Relaxed structures: I4/mcm CuAl2(110) on P21212 Pd7Se4(010)

7 cells of CuAl2(110) on 4 of Pd7Se4(010), with [1-10] along [101]; the film is strained by +3.9% and +0.7% in the plane and −1.7% along its normal. The learned potential PET-MAD placed the film on the substrate, for up to three pairs of terminations. DFT then relaxed up to 6 Å on each side of the interface, with the rest of the substrate held and the rest of the film rigid, and the same atoms of each slab alone.

The interface (84 Al, 42 Cu, 84 Pd and 48 Se atoms), relaxed in r2SCAN+rVV10:
258
Lattice="5.3149 6.9878 0 -15.9448 6.9878 0 0 0 40.32" pbc="T T F"
Se -4.242 2.273 7.018
Se 1.073 2.273 7.018
Se -9.557 9.261 7.018
Se -4.242 9.261 7.018
Pd -7.952 4.08 7.365
Pd -2.638 4.08 7.365
Pd 2.677 4.08 7.365
Pd -7.952 11.068 7.365
Se -11.602 5.826 7.622
Se -6.287 5.826 7.622
Se -0.972 5.826 7.622
Se 4.343 5.826 7.622
Pd -13.288 7.596 7.757
Pd -7.973 7.596 7.757
Pd -2.658 7.596 7.757
Pd 2.657 7.596 7.757
Pd -0.751 2.535 8.579
Pd -11.381 9.523 8.579
Pd -6.066 9.523 8.579
Pd -0.751 9.523 8.579
Pd -9.896 4.812 9.076
Pd -4.581 4.812 9.076
Pd 0.734 4.812 9.076
Pd -9.896 11.8 9.076
Se -7.937 3.479 9.884
Se -2.622 3.479 9.884
Se -14.224 6.947 9.937
Se -8.909 6.947 9.937
Se -3.594 6.947 9.937
Se 1.721 6.947 9.937
Pd -11.583 6.966 9.947
Pd -6.268 6.966 9.947
Pd -0.953 6.966 9.947
Pd 4.362 6.966 9.947
Se -13.252 10.467 9.884
Se -7.937 10.467 9.884
Pd -4.495 2.156 10.791
Pd 0.82 2.156 10.791
Pd -9.81 9.143 10.791
Pd -4.495 9.143 10.791
Pd -6.178 4.384 11.28
Pd -0.863 4.384 11.28
Pd -11.492 11.372 11.28
Pd -6.178 11.372 11.28
Se -0.977 1.223 12.183
Pd -13.253 6.382 12.243
Pd -7.938 6.382 12.243
Pd -2.623 6.382 12.243
Pd 2.692 6.382 12.243
Se -11.607 8.21 12.183
Se -6.292 8.21 12.183
Se -0.977 8.21 12.183
Pd -2.692 2.888 12.737
Pd -13.322 9.876 12.737
Pd -8.007 9.876 12.737
Pd -2.692 9.876 12.737
Se -9.652 4.716 12.798
Se -4.338 4.716 12.798
Se 0.977 4.716 12.798
Se -9.652 11.704 12.798
Pd -15.083 7.872 13.699
Pd -9.768 7.872 13.699
Pd -4.454 7.872 13.699
Pd 0.861 7.872 13.699
Pd -11.422 5.668 14.212
Pd -6.107 5.668 14.212
Pd -0.792 5.668 14.212
Pd -11.422 12.655 14.212
Se -7.065 3.494 15.065
Pd -4.376 3.494 15.065
Se -1.75 3.494 15.065
Pd 0.939 3.494 15.065
Se -13.29 6.988 15.065
Se -7.975 6.988 15.065
Se -2.66 6.988 15.065
Se 2.655 6.988 15.065
Se -12.38 10.482 15.065
Pd -9.691 10.482 15.065
Se -7.065 10.482 15.065
Pd -4.376 10.482 15.065
Pd -0.792 1.32 15.918
Pd -11.422 8.308 15.918
Pd -6.107 8.308 15.918
Pd -0.792 8.308 15.918
Pd -9.787 6.121 16.411
Pd -4.481 6.058 16.358
Pd -9.749 13.051 16.399
Pd 0.887 6.075 16.469
Se -4.28 2.229 17.283
Se -4.296 9.162 17.285
Se 0.892 2.302 17.41
Pd -8.1 4.099 17.364
Pd -2.67 4.121 17.383
Pd 2.589 4.095 17.389
Se -9.741 9.287 17.381
Pd -7.994 11.061 17.439
Se -6.409 5.782 17.747
Pd -2.536 7.426 17.787
Se -11.6 12.673 17.845
Se -11.627 5.814 17.903
Pd -13.28 7.632 17.868
Pd 2.788 7.565 17.875
Pd -7.952 7.657 17.894
Se -0.831 5.629 18.131
Pd -0.912 9.484 18.678
Pd -6.077 9.592 18.938
Pd -11.632 9.668 18.92
Pd -0.932 2.718 19.038
Pd -4.8 4.701 19.177
Pd -9.928 4.917 19.437
Se -3.839 6.869 19.817
Pd -10.426 11.894 19.857
Se -7.961 3.526 20.021
Se -8.04 10.696 19.962
Se -14.296 7.036 20.106
Se -2.885 3.602 20.235
Se -8.735 7.025 20.249
Se 2.047 7.013 20.241
Se 2.512 3.507 20.374
Pd -6.224 7.154 20.422
Pd 0.239 4.936 20.629
Pd -0.806 0.418 20.741
Pd -1.559 7.315 20.668
Pd -9.747 9.146 20.9
Pd -12.082 7.792 21.014
Pd 0.579 9.051 20.96
Al -5.773 10.534 21.284
Pd -3.946 8.806 21.519
Al -0.909 2.675 21.676
Pd -6.134 4.484 21.656
Al 3.685 5.151 21.732
Al -7.613 12.578 21.953
Pd -10.383 5.886 22.136
Al 0.352 6.959 22.229
Pd -14.419 8.944 22.21
Pd -1.985 5.077 22.266
Al -4.369 6.356 22.387
Al -1.527 9.015 22.424
Al -8.636 4.159 22.542
Pd -9.958 11.334 22.479
Al -7.299 6.596 22.564
Al -7.959 9.578 22.651
Al -3.746 3.328 22.762
Al -11.232 9.05 22.89
Al -10.384 13.851 22.908
Al 0.652 4.391 22.972
Al -5.196 8.993 23.674
Al -2.208 1.063 23.872
Al -5.99 4.11 24.115
Al -9.655 7.062 24.197
Cu 2.736 5.528 24.254
Al -1.352 6.154 24.336
Al -13.456 10 24.277
Cu 0.137 2.015 24.524
Cu -1.735 3.544 24.478
Cu -11.925 6.043 24.55
Al -8.862 12.061 24.461
Cu -10.058 4.521 24.608
Cu -3.622 5.116 24.57
Cu -5.563 6.586 24.647
Cu -13.87 7.551 24.633
Cu -7.429 8.065 24.595
Cu 0.934 7.076 24.66
Cu -9.372 9.566 24.709
Cu -2.889 9.956 24.669
Cu -11.273 11.078 24.723
Cu -0.972 8.556 24.779
Al -4.037 2.598 25.445
Al -6.903 10.457 25.417
Al -7.8 5.526 25.494
Al 4.944 6.588 25.512
Al -3.365 7.605 25.456
Al -11.588 8.466 25.532
Al 0.533 4.572 25.579
Al -1.302 2.189 26.673
Al -2.224 4.904 26.728
Al -5.071 5.201 26.727
Al -10.515 5.918 26.729
Al 2.346 6.925 26.716
Al -6.006 7.953 26.745
Al -14.358 8.929 26.741
Al -4.332 10.136 26.743
Al -12.675 11.198 26.749
Al -6.722 2.987 26.79
Al -13.385 6.217 26.763
Al -0.535 7.154 26.807
Al -8.872 8.169 26.768
Al -9.773 10.955 26.806
Al -4.011 2.569 28.113
Al 0.544 4.565 28.113
Al -7.808 5.563 28.113
Al -3.252 7.56 28.113
Al -11.604 8.558 28.113
Al -7.048 10.555 28.113
Al -10.845 13.549 28.113
Cu 0.164 2.068 28.835
Cu -1.734 3.566 28.844
Cu -10.086 4.564 28.844
Cu -3.633 5.063 28.835
Cu 2.822 5.562 28.844
Cu -11.985 6.061 28.835
Cu -5.53 6.56 28.844
Cu 0.923 7.059 28.835
Cu -13.882 7.559 28.844
Cu -7.429 8.057 28.835
Cu -0.975 8.557 28.844
Cu -9.327 9.555 28.844
Cu -2.873 10.054 28.835
Cu -11.225 11.052 28.835
Al -2.113 1.071 29.546
Al -5.91 4.066 29.546
Al -1.354 6.062 29.546
Al -9.706 7.06 29.546
Al -5.15 9.057 29.546
Al -13.502 10.055 29.546
Al -8.947 12.052 29.546
Al -0.278 3.446 30.883
Al -3.187 3.682 30.883
Al -8.63 4.444 30.883
Al 1.369 5.678 30.883
Al -4.075 6.441 30.883
Al -6.983 6.676 30.883
Al -12.427 7.439 30.883
Al -15.335 7.675 30.883
Al 0.481 8.437 30.883
Al -2.427 8.673 30.883
Al -7.871 9.436 30.883
Al -10.78 9.671 30.883
Al -6.224 11.668 30.883
Al -11.667 12.43 30.883
Al -2.115 1.074 32.281
Al -5.912 4.069 32.281
Al -1.356 6.065 32.281
Al -9.708 7.063 32.281
Al -5.153 9.06 32.281
Al -13.505 10.058 32.281
Al -8.949 12.054 32.281
Cu -1.732 3.566 32.949
Cu -10.084 4.565 32.949
Cu 2.824 5.563 32.949
Cu -5.528 6.561 32.949
Cu -13.88 7.559 32.949
Cu -0.973 8.558 32.949
Cu -9.325 9.556 32.949
Cu 0.164 2.068 32.961
Cu -3.632 5.063 32.961
Cu -11.984 6.061 32.961
Cu 0.924 7.059 32.961
Cu -7.428 8.057 32.961
Cu -2.873 10.054 32.961
Cu -11.225 11.052 32.961
Al -4.01 2.57 33.357
Al 0.545 4.566 33.357
Al -7.806 5.564 33.357
Al -3.251 7.561 33.357
Al -11.603 8.559 33.357
Al -7.047 10.556 33.357
Al -10.844 13.55 33.357

The strained slab of I4/mcm CuAl2(110) alone (84 Al and 42 Cu atoms), relaxed in r2SCAN+rVV10:
126
Lattice="5.3149 6.9878 0 -15.9448 6.9878 0 0 0 24" pbc="T T F"
Al -0.341 3.436 6.642
Al -3.236 3.665 6.643
Al -8.692 4.434 6.639
Al 1.314 5.661 6.644
Al -4.136 6.431 6.642
Al -7.033 6.656 6.643
Al -12.49 7.425 6.641
Al -15.387 7.652 6.644
Al 0.419 8.429 6.641
Al -2.475 8.653 6.644
Al -7.933 9.428 6.642
Al -10.831 9.649 6.644
Al -6.273 11.649 6.644
Al -11.733 12.419 6.64
Al -2.165 1.055 7.932
Al -5.961 4.047 7.915
Al -1.407 6.046 7.927
Al -9.757 7.042 7.923
Al -5.201 9.041 7.925
Al -13.553 10.036 7.938
Al -8.999 12.033 7.915
Cu 0.114 2.051 8.732
Cu -1.786 3.548 8.726
Cu -10.137 4.546 8.726
Cu -3.683 5.047 8.734
Cu 2.768 5.543 8.724
Cu -12.034 6.044 8.733
Cu -5.582 6.543 8.726
Cu 0.873 7.046 8.733
Cu -13.935 7.538 8.726
Cu -7.478 8.042 8.732
Cu -1.027 8.541 8.727
Cu -9.378 9.538 8.726
Cu -2.923 10.039 8.733
Cu -11.275 11.036 8.733
Al -4.066 2.555 9.398
Al 0.49 4.55 9.398
Al -7.859 5.546 9.397
Al -3.305 7.544 9.398
Al -11.654 8.538 9.398
Al -7.102 10.539 9.397
Al -10.896 13.529 9.398
Al -1.352 2.151 10.787
Al -2.216 4.945 10.788
Al -5.148 5.147 10.787
Al -10.567 5.943 10.788
Al -13.499 6.144 10.788
Al 2.34 6.94 10.788
Al -0.592 7.143 10.787
Al -6.012 7.939 10.788
Al -8.944 8.142 10.787
Al -14.364 8.937 10.787
Al -1.456 9.937 10.789
Al -4.389 10.137 10.787
Al -9.808 10.935 10.788
Al -12.741 11.136 10.787
Al -4.062 2.55 12.117
Al 0.494 4.547 12.117
Al -7.858 5.545 12.117
Al -3.303 7.542 12.117
Al -11.655 8.54 12.117
Al -7.099 10.536 12.117
Al -10.895 13.531 12.117
Cu 0.113 2.05 12.839
Cu -1.785 3.547 12.848
Cu -10.137 4.546 12.848
Cu -3.683 5.044 12.839
Cu 2.771 5.544 12.848
Cu -12.035 6.043 12.839
Cu -5.581 6.542 12.848
Cu 0.872 7.041 12.839
Cu -13.933 7.54 12.848
Cu -7.48 8.039 12.839
Cu -1.025 8.539 12.848
Cu -9.377 9.537 12.848
Cu -2.924 10.036 12.839
Cu -11.276 11.034 12.839
Al -2.164 1.053 13.549
Al -5.96 4.047 13.549
Al -1.405 6.044 13.549
Al -9.757 7.042 13.549
Al -5.201 9.039 13.549
Al -13.553 10.037 13.549
Al -8.997 12.033 13.549
Al -0.329 3.428 14.886
Al -3.237 3.663 14.887
Al -8.681 4.426 14.886
Al 1.318 5.66 14.887
Al -4.125 6.423 14.886
Al -7.034 6.658 14.887
Al -12.477 7.421 14.886
Al -15.386 7.657 14.887
Al 0.43 8.419 14.886
Al -2.478 8.655 14.887
Al -7.922 9.418 14.886
Al -10.83 9.653 14.887
Al -6.274 11.649 14.887
Al -11.718 12.412 14.886
Al -2.166 1.056 16.284
Al -5.963 4.05 16.284
Al -1.407 6.047 16.284
Al -9.759 7.045 16.284
Al -5.203 9.042 16.284
Al -13.555 10.04 16.284
Al -9 12.036 16.284
Cu 0.114 2.05 16.964
Cu -1.783 3.548 16.952
Cu -10.135 4.547 16.952
Cu -3.683 5.044 16.964
Cu 2.773 5.545 16.952
Cu -12.035 6.043 16.964
Cu -5.579 6.543 16.952
Cu 0.873 7.041 16.964
Cu -13.931 7.541 16.952
Cu -7.479 8.039 16.964
Cu -1.023 8.54 16.952
Cu -9.375 9.538 16.952
Cu -2.923 10.036 16.964
Cu -11.275 11.034 16.964
Al -4.061 2.551 17.361
Al 0.495 4.548 17.361
Al -7.857 5.546 17.361
Al -3.302 7.543 17.361
Al -11.654 8.541 17.361
Al -7.098 10.537 17.361
Al -10.894 13.532 17.361

The interface (84 Al, 42 Cu, 84 Pd and 48 Se atoms), relaxed in r2SCAN+rVV10:
258
Lattice="5.3149 6.9878 0 -15.9448 6.9878 0 0 0 40.32" pbc="T T F"
Se -4.242 2.273 6.916
Se 1.073 2.273 6.916
Se -9.557 9.261 6.916
Se -4.242 9.261 6.916
Pd -7.952 4.08 7.263
Pd -2.638 4.08 7.263
Pd 2.677 4.08 7.263
Pd -7.952 11.068 7.263
Se -11.602 5.826 7.52
Se -6.287 5.826 7.52
Se -0.972 5.826 7.52
Se 4.343 5.826 7.52
Pd -13.288 7.596 7.655
Pd -7.973 7.596 7.655
Pd -2.658 7.596 7.655
Pd 2.657 7.596 7.655
Pd -0.751 2.535 8.477
Pd -11.381 9.523 8.477
Pd -6.066 9.523 8.477
Pd -0.751 9.523 8.477
Pd -9.896 4.812 8.974
Pd -4.581 4.812 8.974
Pd 0.734 4.812 8.974
Pd -9.896 11.8 8.974
Se -7.937 3.479 9.782
Se -2.622 3.479 9.782
Se -14.224 6.947 9.834
Se -8.909 6.947 9.834
Se -3.594 6.947 9.834
Se 1.721 6.947 9.834
Pd -11.583 6.966 9.845
Pd -6.268 6.966 9.845
Pd -0.953 6.966 9.845
Pd 4.362 6.966 9.845
Se -13.252 10.467 9.782
Se -7.937 10.467 9.782
Pd -4.495 2.156 10.688
Pd 0.82 2.156 10.688
Pd -9.81 9.143 10.688
Pd -4.495 9.143 10.688
Pd -6.178 4.384 11.178
Pd -0.863 4.384 11.178
Pd -11.492 11.372 11.178
Pd -6.178 11.372 11.178
Se -0.977 1.223 12.08
Pd -13.253 6.382 12.141
Pd -7.938 6.382 12.141
Pd -2.623 6.382 12.141
Pd 2.692 6.382 12.141
Se -11.607 8.21 12.08
Se -6.292 8.21 12.08
Se -0.977 8.21 12.08
Pd -2.692 2.888 12.635
Pd -13.322 9.876 12.635
Pd -8.007 9.876 12.635
Pd -2.692 9.876 12.635
Se -9.652 4.716 12.696
Se -4.338 4.716 12.696
Se 0.977 4.716 12.696
Se -9.652 11.704 12.696
Pd -15.083 7.872 13.597
Pd -9.768 7.872 13.597
Pd -4.454 7.872 13.597
Pd 0.861 7.872 13.597
Pd -11.422 5.668 14.109
Pd -6.107 5.668 14.109
Pd -0.792 5.668 14.109
Pd -11.422 12.655 14.109
Se -7.065 3.494 14.963
Pd -4.376 3.494 14.963
Se -1.75 3.494 14.963
Pd 0.939 3.494 14.963
Se -13.29 6.988 14.963
Se -7.975 6.988 14.963
Se -2.66 6.988 14.963
Se 2.655 6.988 14.963
Se -12.38 10.482 14.963
Pd -9.691 10.482 14.963
Se -7.065 10.482 14.963
Pd -4.376 10.482 14.963
Pd -0.792 1.32 15.816
Pd -11.422 8.308 15.816
Pd -6.107 8.308 15.816
Pd -0.792 8.308 15.816
Pd -9.763 6.118 16.344
Pd -4.444 6.074 16.315
Pd 0.864 6.107 16.303
Pd -9.771 13.101 16.328
Se -4.299 2.207 17.207
Se 0.962 2.306 17.232
Pd 2.648 4.117 17.171
Se -4.359 9.23 17.207
Pd -2.606 3.978 17.279
Pd -8.032 4.085 17.307
Se -9.713 9.327 17.272
Pd -8.035 11.164 17.251
Pd -13.236 7.658 17.738
Se -0.982 5.741 17.795
Se -11.628 5.822 17.832
Se -6.351 5.818 17.786
Pd -2.644 7.55 17.814
Pd 2.781 7.551 17.787
Pd -7.968 7.684 17.817
Se -11.558 12.656 17.887
Pd -0.86 9.528 18.682
Pd -6.246 9.675 18.67
Pd -11.62 9.735 18.774
Pd -0.821 2.556 18.865
Pd 0.919 4.793 19.054
Pd -4.406 5.001 19.061
Pd -9.941 4.866 19.289
Pd -9.782 11.703 19.346
Se -14.38 6.994 19.914
Se -2.786 10.368 19.91
Se -2.707 3.566 20.04
Se 1.787 6.951 19.977
Pd -9.459 8.611 20.03
Pd -6.151 6.986 20.231
Pd -0.951 7.021 20.216
Se -3.588 7.11 20.297
Se -7.81 10.576 20.324
Se 2.502 3.372 20.366
Pd -11.878 7.486 20.373
Pd 4.275 6.685 20.526
Se -8.53 6.497 20.634
Pd -4.494 2.069 20.853
Pd -4.804 9.334 20.909
Pd -6.109 4.271 20.986
Pd -0.682 4.407 21.065
Pd 0.654 1.828 21.506
Pd -11.47 5.07 21.624
Pd -10.845 10.419 21.589
Al 3.235 5.043 22.145
Al -13.371 6.857 22.282
Al -5.055 5.96 22.359
Al -8.874 8.906 22.404
Al -0.497 7.847 22.519
Al -1.306 2.867 22.733
Al -4.242 10.844 22.708
Cu -11.149 7.902 22.935
Cu -10.374 12.868 22.904
Cu -9.253 6.357 22.988
Cu -2.778 6.887 22.988
Cu 3.719 7.408 23.005
Cu -13.03 9.407 22.99
Cu -8.468 11.389 23.008
Cu 1.038 3.97 23.103
Cu -6.59 9.816 23.056
Cu -3.528 1.861 23.22
Cu -5.391 3.349 23.187
Cu -7.301 4.862 23.187
Cu -4.673 8.355 23.221
Cu -0.892 5.438 23.277
Al 1.473 6.349 23.819
Al -6.987 7.396 23.768
Al 0.723 1.309 23.902
Al -3.217 4.464 23.855
Al -2.348 9.333 23.867
Al -11.524 5.443 23.999
Al -10.781 10.434 23.962
Al 2.489 3.823 25.122
Al 4.167 6.026 25.103
Al -9.705 7.783 25.071
Al -12.562 8.013 25.08
Al -8.05 9.986 25.117
Al -8.939 12.769 25.077
Al -2.053 1.75 25.185
Al -0.423 3.991 25.229
Al -5.834 4.777 25.206
Al -8.774 5.029 25.163
Al -1.34 6.814 25.209
Al -4.222 6.975 25.176
Al 0.307 8.982 25.226
Al -5.141 9.793 25.205
Al 1.419 6.375 26.529
Al -6.949 7.41 26.521
Al 0.664 1.391 26.578
Al -3.148 4.403 26.58
Al -11.504 5.399 26.626
Al -2.383 9.381 26.573
Al -10.742 10.395 26.598
Cu -3.514 1.895 27.245
Cu 1.047 3.892 27.249
Cu -7.333 4.903 27.235
Cu -9.217 6.42 27.233
Cu -11.121 7.895 27.21
Cu -13.011 9.384 27.228
Cu -6.59 9.888 27.239
Cu -8.468 11.391 27.24
Cu -10.35 12.884 27.225
Cu -5.423 3.399 27.293
Cu -0.859 5.397 27.278
Cu -2.78 6.894 27.255
Cu 3.696 7.372 27.251
Cu -4.681 8.396 27.263
Al -1.249 2.9 28.002
Al 3.307 4.896 28.002
Al -5.045 5.894 28.002
Al -13.397 6.893 28.002
Al -0.489 7.891 28.002
Al -8.841 8.889 28.002
Al -4.286 10.886 28.002
Al -0.161 0.305 29.326
Al 1.465 2.502 29.326
Al -3.957 3.3 29.326
Al -6.887 3.501 29.326
Al 0.598 5.297 29.326
Al -2.331 5.497 29.326
Al -7.754 6.295 29.326
Al -10.684 6.495 29.326
Al 2.224 7.494 29.326
Al -3.198 8.291 29.326
Al -6.128 8.492 29.326
Al -11.55 9.29 29.326
Al -6.994 11.286 29.326
Al -9.924 11.487 29.326
Al -1.249 2.902 30.723
Al 3.306 4.899 30.723
Al -5.046 5.897 30.723
Al -13.398 6.896 30.723
Al -0.49 7.894 30.723
Al -8.842 8.892 30.723
Al -4.287 10.888 30.723
Cu -3.526 1.903 31.389
Cu -5.423 3.4 31.385
Cu 1.029 3.899 31.389
Cu -7.323 4.897 31.389
Cu -0.868 5.396 31.385
Cu -9.22 6.394 31.385
Cu -2.767 6.894 31.389
Cu 3.688 7.393 31.385
Cu -11.119 7.892 31.389
Cu -4.664 8.391 31.385
Cu -13.016 9.389 31.385
Cu -6.563 9.889 31.389
Cu -8.461 11.386 31.385
Cu -10.36 12.883 31.389
Al 0.651 1.406 32.172
Al -3.146 4.401 32.172
Al -11.498 5.399 32.172
Al 1.41 6.398 32.172
Al -6.942 7.396 32.172
Al -2.387 9.392 32.172
Al -10.739 10.391 32.172
Al -2.081 1.794 33.473
Al 2.475 3.791 33.473
Al -0.421 4.012 33.472
Al -5.877 4.789 33.473
Al -8.773 5.01 33.472
Al 4.135 6.009 33.472
Al -1.321 6.785 33.473
Al -4.217 7.007 33.472
Al -9.673 7.784 33.473
Al -12.569 8.005 33.472
Al 0.339 9.003 33.472
Al -5.118 9.78 33.473
Al -8.013 10.002 33.472
Al -8.914 12.775 33.473

The strained slab of I4/mcm CuAl2(110) alone (84 Al and 42 Cu atoms), relaxed in r2SCAN+rVV10:
126
Lattice="5.3149 6.9878 0 -15.9448 6.9878 0 0 0 24" pbc="T T F"
Al -1.248 2.909 6.535
Al 3.308 4.905 6.535
Al -5.044 5.904 6.535
Al -13.396 6.902 6.535
Al -0.489 7.9 6.535
Al -8.841 8.898 6.535
Al -4.285 10.895 6.535
Cu -3.526 1.911 7.019
Cu -5.424 3.408 7.005
Cu 1.03 3.907 7.019
Cu -7.322 4.905 7.019
Cu -0.868 5.404 7.005
Cu -9.221 6.403 7.005
Cu -2.767 6.902 7.019
Cu 3.687 7.401 7.005
Cu -11.119 7.9 7.019
Cu -4.665 8.399 7.005
Cu -13.017 9.398 7.005
Cu -6.563 9.897 7.019
Cu -8.461 11.394 7.005
Cu -10.359 12.891 7.019
Al 0.65 1.412 7.665
Al -3.146 4.406 7.665
Al -11.498 5.404 7.665
Al 1.409 6.403 7.665
Al -6.943 7.401 7.665
Al -2.387 9.398 7.665
Al -10.739 10.396 7.665
Al -2.071 1.792 9.083
Al 2.484 3.789 9.083
Al -0.425 4.025 9.083
Al -5.868 4.787 9.083
Al -8.777 5.024 9.083
Al 4.131 6.022 9.083
Al -1.312 6.784 9.083
Al -4.221 7.02 9.083
Al -9.664 7.782 9.083
Al -12.573 8.019 9.083
Al 0.335 9.017 9.083
Al -5.108 9.778 9.083
Al -8.017 10.015 9.083
Al -8.905 12.773 9.083
Al 0.65 1.412 10.412
Al -3.146 4.407 10.412
Al -11.498 5.405 10.412
Al 1.41 6.403 10.411
Al -6.942 7.401 10.412
Al -2.387 9.398 10.412
Al -10.739 10.396 10.412
Cu -3.526 1.911 11.143
Cu 1.03 3.907 11.143
Cu -7.322 4.905 11.143
Cu -2.766 6.902 11.143
Cu -11.119 7.9 11.143
Cu -6.563 9.897 11.143
Cu -10.359 12.892 11.143
Cu -5.424 3.408 11.153
Cu -0.868 5.405 11.153
Cu -9.22 6.403 11.153
Cu 3.688 7.401 11.153
Cu -4.664 8.399 11.153
Cu -13.016 9.398 11.153
Cu -8.461 11.394 11.153
Al -1.249 2.909 11.886
Al 3.307 4.905 11.886
Al -5.045 5.904 11.886
Al -13.397 6.902 11.886
Al -0.489 7.9 11.886
Al -8.841 8.898 11.886
Al -4.286 10.895 11.886
Al -0.161 0.314 13.211
Al 1.465 2.512 13.211
Al -3.957 3.309 13.211
Al -6.887 3.51 13.211
Al 0.598 5.306 13.211
Al -2.331 5.506 13.211
Al -7.754 6.304 13.211
Al -10.683 6.505 13.211
Al 2.224 7.503 13.211
Al -3.198 8.3 13.211
Al -6.128 8.501 13.211
Al -11.55 9.299 13.211
Al -6.994 11.295 13.211
Al -9.924 11.496 13.211
Al -1.249 2.912 14.607
Al 3.306 4.908 14.607
Al -5.046 5.906 14.607
Al -13.398 6.905 14.607
Al -0.49 7.903 14.607
Al -8.842 8.901 14.607
Al -4.287 10.898 14.607
Cu -3.526 1.912 15.273
Cu -5.423 3.409 15.269
Cu 1.029 3.908 15.273
Cu -7.323 4.906 15.273
Cu -0.868 5.405 15.269
Cu -9.22 6.403 15.269
Cu -2.767 6.903 15.273
Cu 3.688 7.402 15.269
Cu -11.119 7.901 15.273
Cu -4.664 8.4 15.269
Cu -13.016 9.398 15.269
Cu -6.563 9.898 15.273
Cu -8.461 11.395 15.269
Cu -10.36 12.892 15.273
Al 0.65 1.415 16.056
Al -3.146 4.41 16.056
Al -11.498 5.408 16.056
Al 1.41 6.407 16.056
Al -6.942 7.405 16.056
Al -2.387 9.401 16.056
Al -10.739 10.4 16.056
Al -2.08 1.803 17.358
Al 2.475 3.8 17.358
Al -0.421 4.021 17.357
Al -5.877 4.798 17.358
Al -8.773 5.019 17.357
Al 4.135 6.018 17.357
Al -1.321 6.795 17.358
Al -4.217 7.016 17.357
Al -9.673 7.793 17.358
Al -12.569 8.014 17.357
Al 0.339 9.012 17.357
Al -5.118 9.789 17.358
Al -8.013 10.011 17.357
Al -8.914 12.784 17.358
